Relaxed structures: C2/m CuAl(11-2) on P63/mmc NiAs(10-10)

1 cell of CuAl(11-2) on 3 of NiAs(10-10), with [1-10] along [1-21-3]; the film is strained by +2.7% and −2.4% in the plane and +0.2% along its normal. The learned potential PET-MAD placed the film on the substrate, for up to three pairs of terminations. DFT then relaxed up to 6 Å on each side of the interface, with the rest of the substrate held and the rest of the film rigid, and the same atoms of each slab alone.

The interface (25 Al, 24 As, 25 Cu and 24 Ni atoms), relaxed in r2SCAN+rVV10:
98
Lattice="3.5935 4.9992 0 -7.1869 4.9992 0 0 0 38.4" pbc="T T F"
As -0.001 1.246 7.29
As -3.594 6.245 7.29
As -0.001 6.245 7.29
Ni -1.796 2.457 8.342
Ni -5.393 5.035 8.345
Ni -1.8 5.035 8.345
Ni 1.794 5.035 8.345
Ni -5.39 7.456 8.342
Ni -1.796 7.456 8.342
As -3.595 3.748 9.139
As -0.002 3.747 9.139
As -3.595 8.747 9.139
As -1.797 1.249 10.333
As -5.39 6.249 10.333
As -1.797 6.249 10.333
Ni -3.592 2.506 11.3
Ni 0.001 2.506 11.3
Ni -3.595 4.992 11.3
Ni -0.001 4.992 11.3
Ni -3.592 7.505 11.3
Ni -3.595 9.992 11.3
As -5.39 3.749 12.328
As -1.797 3.749 12.328
As 1.797 3.749 12.328
As 0 1.25 13.365
As -3.594 6.249 13.365
As 0 6.249 13.365
Ni -1.759 2.497 14.38
Ni 1.773 2.498 14.423
Ni -5.372 4.992 14.408
Ni -1.836 4.99 14.359
Ni 1.818 5.014 14.404
Ni -1.818 7.5 14.396
As -3.574 3.642 15.398
As -0.004 3.832 15.359
As -3.604 8.808 15.418
As -1.795 6.233 16.441
As -1.721 1.256 16.522
As -5.418 6.146 16.495
Ni 0.06 2.553 17.292
Ni -3.604 4.924 17.327
Ni -3.684 7.498 17.313
Ni 0.049 5.067 17.431
Ni -3.491 2.493 17.585
Ni 0.089 0.149 17.925
As -1.895 8.406 18.427
As 1.832 3.758 18.514
As -1.728 3.957 18.488
Cu -3.398 6.058 19.441
Al -0.196 2.279 19.652
Al 0.212 6.074 19.775
Cu -3.576 3.581 19.971
Al -5.618 5.135 20.238
Cu 2.594 5.147 20.399
Cu -1.984 7.428 20.799
Al -4.58 7.64 20.847
Al -1.964 4.892 21.208
Cu 0.506 4.132 21.354
Cu 0.524 1.659 21.903
Cu -3.104 9.225 22.33
Al -4.023 3.374 22.405
Al 2.005 5.702 22.751
Cu -0.532 5.885 22.917
Al -2.857 6.99 23.084
Cu 1.971 3.099 23.281
Al -0.61 3.296 23.384
Cu -2.668 4.755 23.818
Al -5.226 5.563 23.753
Cu -2.66 2.308 24.344
Cu 0.948 4.881 24.905
Al -3.664 9.02 24.936
Al -1.143 6.35 25.323
Cu -3.694 6.514 25.457
Al 1.138 2.645 25.619
Cu -1.222 3.773 25.779
Al -3.772 3.936 25.913
Al -1.249 1.265 26.298
Cu -5.846 5.407 26.325
Cu -2.267 7.979 26.853
Cu -2.268 5.525 27.377
Al 0.316 4.685 27.475
Cu 0.301 2.175 27.935
Al -4.318 7.004 27.872
Al -2.037 3.3 28.141
Cu -4.395 4.447 28.299
Al -3.349 9.581 28.434
Al -0.837 6.959 28.7
Cu 1.767 6.048 28.809
Cu 1.671 3.642 29.451
Cu -5.499 6.218 29.895
Al -2.717 5.215 29.988
Al -0.4 2.622 30.394
Cu -2.903 2.804 30.472
Cu 3.21 5.128 30.751
Al 0.416 5.283 30.782
Al -3.723 7.626 30.84
Al -5.091 4.122 30.857
Cu -1.436 6.793 31.17

The strained slab of C2/m CuAl(11-2) alone (25 Al and 25 Cu atoms), relaxed in r2SCAN+rVV10:
50
Lattice="3.5935 4.9992 0 -7.1869 4.9992 0 0 0 25.6" pbc="T T F"
Cu -3.58 5.933 7.025
Cu -3.56 3.561 7.391
Al -5.698 4.933 7.515
Al -1.175 2.673 7.622
Al 0.171 6.225 7.691
Cu 2.559 5.245 7.822
Cu -2.037 7.449 8.094
Al -4.591 7.795 8.113
Al -2.044 4.968 8.642
Cu 0.504 4.111 8.679
Cu 0.549 1.668 9.147
Al -4.12 3.378 9.831
Cu -3.097 9.267 9.755
Al 2.007 5.73 10.166
Cu -0.526 5.888 10.326
Al -2.919 6.998 10.416
Cu 1.943 3.13 10.613
Al -0.614 3.299 10.746
Al -5.261 5.621 11.134
Cu -2.689 4.768 11.195
Cu -2.668 2.332 11.761
Cu 0.93 4.904 12.278
Al -3.682 9.043 12.309
Al -1.16 6.374 12.696
Cu -3.712 6.537 12.829
Al 1.12 2.669 12.992
Cu -1.24 3.797 13.152
Al -3.79 3.959 13.286
Al -1.266 1.288 13.671
Cu -5.864 5.43 13.698
Cu -2.285 8.002 14.225
Al 0.298 4.708 14.848
Cu -2.286 5.548 14.75
Al -4.336 7.027 15.244
Cu 0.283 2.199 15.308
Al -2.054 3.324 15.514
Cu -4.413 4.47 15.672
Al -3.367 9.605 15.807
Al -0.855 6.983 16.073
Cu 1.749 6.072 16.182
Cu 1.653 3.666 16.824
Cu -5.516 6.241 17.268
Al -2.734 5.239 17.361
Al -0.418 2.645 17.767
Cu -2.921 2.828 17.845
Cu 3.193 5.151 18.124
Al -5.109 4.146 18.23
Al 0.399 5.307 18.155
Al -3.74 7.65 18.213
Cu -1.453 6.817 18.543

The interface (25 Al, 24 As, 25 Cu and 24 Ni atoms), relaxed in r2SCAN+rVV10:
98
Lattice="3.5935 4.9992 0 -7.1869 4.9992 0 0 0 38.4" pbc="T T F"
As -0.001 1.246 7.295
As -3.594 6.245 7.295
As -0.001 6.245 7.295
Ni -1.796 2.457 8.348
Ni -5.39 7.456 8.348
Ni -1.796 7.456 8.348
Ni -5.393 5.035 8.35
Ni -1.8 5.035 8.35
Ni 1.794 5.035 8.35
As -3.595 3.748 9.145
As -0.002 3.747 9.145
As -3.595 8.747 9.145
As -1.797 1.249 10.339
As -5.39 6.249 10.339
As -1.797 6.249 10.339
Ni -3.592 2.506 11.306
Ni 0.001 2.506 11.306
Ni -3.595 4.992 11.306
Ni -0.001 4.992 11.306
Ni -3.592 7.505 11.306
Ni -3.595 9.992 11.306
As -5.39 3.749 12.333
As -1.797 3.749 12.333
As 1.797 3.749 12.333
As 0 1.25 13.371
As -3.594 6.249 13.371
As 0 6.249 13.371
Ni -1.803 2.495 14.422
Ni 1.755 2.52 14.395
Ni -5.398 4.993 14.373
Ni -1.765 4.993 14.407
Ni 1.795 4.99 14.386
Ni -1.784 7.49 14.389
As -3.585 3.765 15.391
As -3.589 8.667 15.392
As -0.012 3.804 15.511
As -5.378 6.279 16.411
As 1.773 6.132 16.468
As -1.742 6.276 16.503
Ni -7.106 4.987 17.339
Ni -3.53 2.511 17.371
Ni -3.582 5.058 17.404
Ni -0.221 2.453 17.462
Ni -3.591 7.476 17.574
Ni 0.217 4.993 17.79
As -5.366 3.766 18.236
As 1.673 3.242 18.55
As -1.793 4.138 18.685
Cu -2.139 1.843 19.364
Al 0.304 1.034 19.549
Al -3.419 5.982 19.975
Cu -3.332 8.493 20.085
Al -3.978 3.25 20.206
Cu -0.73 5.656 20.356
Al 1.618 4.785 20.454
Al -0.868 3.058 21.048
Cu -5.448 7.38 20.993
Cu -5.339 4.928 21.407
Cu -1.89 7.412 21.951
Al 0.567 6.602 22.285
Al -3.848 8.915 22.503
Cu 0.672 4.113 22.61
Al -1.809 5.139 22.63
Cu -4.011 6.357 22.903
Al 0.648 1.501 23.055
Al -4.127 3.856 23.445
Cu -1.468 2.97 23.508
Cu 2.168 5.531 24.021
Cu 2.143 3.105 24.565
Al -2.469 7.226 24.591
Al 0.063 4.567 25.001
Cu -2.488 4.731 25.134
Al -4.844 5.862 25.297
Cu -0.017 1.99 25.457
Al -2.567 2.153 25.59
Cu -4.66 3.626 26.007
Al -3.636 9.48 25.976
Cu -1.059 6.192 26.526
Al 1.534 2.903 27.137
Cu -1.058 3.745 27.057
Al -3.124 5.227 27.535
Cu -5.694 5.392 27.64
Al -0.81 1.534 27.846
Cu -3.211 2.643 27.944
Al -2.163 7.798 28.099
Al 0.388 5.147 28.408
Cu 2.945 4.272 28.508
Cu -4.309 6.857 29.103
Al -1.698 3.575 29.592
Cu -4.257 4.413 29.577
Al -6.338 5.73 30.148
Cu 1.873 6.072 30.136
Cu -2.726 8.289 30.441
Al -0.322 7.279 30.504
Al -2.565 5.873 30.59
Al 1.924 3.579 30.706
Cu -0.206 4.955 30.87
Cu -0.189 2.579 31.234

The strained slab of C2/m CuAl(11-2) alone (25 Al and 25 Cu atoms), relaxed in r2SCAN+rVV10:
50
Lattice="3.5935 4.9992 0 -7.1869 4.9992 0 0 0 25.6" pbc="T T F"
Cu -2.367 1.669 7.039
Al 1.309 4.317 7.276
Al -0.058 0.842 7.356
Al -4.271 3.184 7.355
Cu -3.421 8.322 7.456
Cu -0.881 5.663 7.713
Al -3.378 5.807 7.795
Al -1.058 3.267 8.173
Cu -5.468 7.237 8.3
Cu -5.476 4.819 8.761
Cu -1.974 7.42 9.383
Al 0.678 6.517 9.467
Al -4.032 8.886 9.771
Cu 0.625 4.028 9.895
Al -1.724 5.176 10.061
Cu -4.084 6.28 10.264
Al 0.545 1.472 10.35
Al -4.089 3.772 10.732
Cu -1.52 2.937 10.81
Cu 2.095 5.49 11.371
Cu 2.075 3.066 11.881
Al -2.543 7.228 11.933
Al 0.008 4.53 12.313
Cu -2.543 4.694 12.446
Al -4.899 5.824 12.609
Cu -0.072 1.953 12.768
Al -2.621 2.116 12.902
Cu -4.714 3.589 13.319
Al -3.691 9.443 13.288
Cu -1.114 6.155 13.838
Al 1.479 2.866 14.448
Cu -1.113 3.708 14.368
Al -3.179 5.189 14.846
Cu -5.748 5.355 14.952
Al -0.865 1.497 15.158
Cu -3.266 2.606 15.256
Al -2.218 7.761 15.411
Al 0.333 5.11 15.72
Cu 2.89 4.235 15.819
Cu -4.364 6.82 16.415
Al -1.753 3.538 16.904
Cu -4.312 4.376 16.889
Cu 1.818 6.035 17.448
Al -6.393 5.692 17.46
Al -0.377 7.242 17.816
Cu -2.781 8.252 17.753
Al -2.62 5.836 17.902
Al 1.869 3.542 18.018
Cu -0.261 4.918 18.182
Cu -0.244 2.542 18.545

The interface (25 Al, 24 As, 25 Cu and 24 Ni atoms), relaxed in r2SCAN+rVV10:
98
Lattice="3.5935 4.9992 0 -7.1869 4.9992 0 0 0 38.4" pbc="T T F"
As -0.001 1.246 7.295
As -3.594 6.245 7.295
As -0.001 6.245 7.295
Ni -1.796 2.457 8.347
Ni -5.393 5.035 8.35
Ni -1.8 5.035 8.35
Ni 1.794 5.035 8.35
Ni -5.39 7.456 8.347
Ni -1.796 7.456 8.347
As -3.595 3.748 9.144
As -0.002 3.747 9.144
As -3.595 8.747 9.144
As -1.797 1.249 10.338
As -5.39 6.249 10.338
As -1.797 6.249 10.338
Ni -3.592 2.506 11.305
Ni 0.001 2.506 11.305
Ni -3.595 4.992 11.305
Ni -0.001 4.992 11.305
Ni -3.592 7.505 11.305
Ni -3.595 9.992 11.305
As -5.39 3.749 12.332
As -1.797 3.749 12.332
As 1.797 3.749 12.332
As 0 1.25 13.37
As -3.594 6.249 13.37
As 0 6.249 13.37
Ni -1.769 4.995 14.334
Ni -1.835 2.481 14.45
Ni -5.44 5.007 14.381
Ni 1.828 4.975 14.38
Ni -5.366 7.49 14.408
Ni -1.801 7.498 14.457
As -3.6 3.884 15.298
As 0.006 3.725 15.386
As -3.594 8.769 15.48
As -1.831 6.132 16.47
As 1.852 6.077 16.513
As -5.452 6.196 16.498
Ni 0.022 7.46 17.034
Ni -0.055 2.44 17.4
Ni 0.026 4.933 17.433
Ni -3.624 7.433 17.406
Ni -3.686 4.983 17.511
Ni -3.541 9.934 17.811
As -1.913 3.623 18.306
As -1.673 8.494 18.439
As 1.812 3.571 18.531
Cu 0.067 6.614 19.293
Cu -0.093 4.171 19.837
Al -4.448 5.857 19.786
Cu -0.028 1.664 19.955
Al -3.471 9.368 20.421
Cu -1.158 8.302 20.744
Al -2.094 3.114 20.763
Cu 1.427 5.566 21.089
Al -1.247 5.8 21.197
Al 1.453 2.948 21.416
Cu -3.296 7.243 21.592
Cu -3.333 4.826 22.089
Al -0.563 1.486 22.58
Cu -3.377 2.393 22.704
Al -5.418 3.854 23.054
Cu 2.817 4.046 23.137
Al 0.504 5.122 23.347
Cu -1.88 6.233 23.57
Al -4.425 6.451 23.662
Al -1.839 3.706 24.008
Cu 0.697 2.883 24.078
Cu -6.495 5.452 24.619
Al -0.306 7.164 25.211
Cu -2.881 8.025 25.18
Al 2.215 4.495 25.598
Cu -0.336 4.659 25.732
Al -2.692 5.789 25.894
Cu -5.052 6.917 26.054
Al -0.415 2.081 26.188
Cu -2.485 3.544 26.598
Al -5.055 4.374 26.552
Cu 1.095 6.114 27.091
Cu 1.104 3.648 27.661
Al -3.536 7.881 27.762
Al -0.955 5.126 28.143
Cu -3.521 5.322 28.188
Al -5.926 6.379 28.377
Cu -1.023 2.58 28.574
Al -3.547 2.688 28.718
Cu -5.555 4.162 29.125
Al 2.022 5.25 29.257
Cu -2.174 6.781 29.698
Cu -2.153 4.355 30.174
Al 0.614 3.294 30.35
Cu 0.351 0.872 30.642
Al -4.271 5.747 30.664
Al -3.74 8.417 30.675
Al -0.303 5.744 30.954
Cu -4.141 3.22 31.055
Al -1.739 2.2 31.169

The strained slab of C2/m CuAl(11-2) alone (25 Al and 25 Cu atoms), relaxed in r2SCAN+rVV10:
50
Lattice="3.5935 4.9992 0 -7.1869 4.9992 0 0 0 25.6" pbc="T T F"
Cu -0.034 6.596 6.834
Cu -0.151 4.135 7.39
Cu -0.203 1.73 7.844
Al -2.281 3.208 7.987
Al -4.993 5.781 8.056
Cu -1.254 8.326 8.19
Al -3.641 9.364 8.162
Cu 1.353 5.581 8.585
Al -1.335 5.834 8.66
Al 1.305 3.094 9.101
Cu -3.357 7.241 9.155
Cu -3.336 4.786 9.659
Cu -3.345 2.379 10.199
Al -0.769 1.525 10.291
Al -5.442 3.832 10.585
Cu 2.816 4.02 10.792
Al 0.434 5.123 10.886
Cu -1.91 6.25 11.105
Al -4.471 6.423 11.216
Al -1.925 3.731 11.609
Cu 0.656 2.896 11.67
Cu -6.513 5.454 12.214
Cu -2.918 8.033 12.745
Al -0.343 7.172 12.777
Al 2.178 4.503 13.164
Cu -0.373 4.667 13.297
Al -2.728 5.797 13.46
Cu -5.088 6.925 13.619
Al -0.451 2.089 13.753
Al -5.091 4.382 14.117
Cu -2.522 3.552 14.163
Cu 1.058 6.122 14.657
Cu 1.068 3.656 15.226
Al -3.573 7.889 15.327
Al -0.991 5.134 15.708
Cu -3.558 5.33 15.753
Al -5.962 6.387 15.942
Cu -1.06 2.588 16.139
Al -3.584 2.696 16.284
Cu -5.591 4.17 16.69
Al 1.986 5.258 16.822
Cu -2.21 6.789 17.263
Cu -2.189 4.363 17.739
Al 0.577 3.302 17.916
Cu 0.314 0.88 18.208
Al -4.307 5.755 18.229
Al -3.776 8.425 18.241
Al -0.339 5.752 18.52
Cu -4.178 3.228 18.62
Al -1.776 2.208 18.734
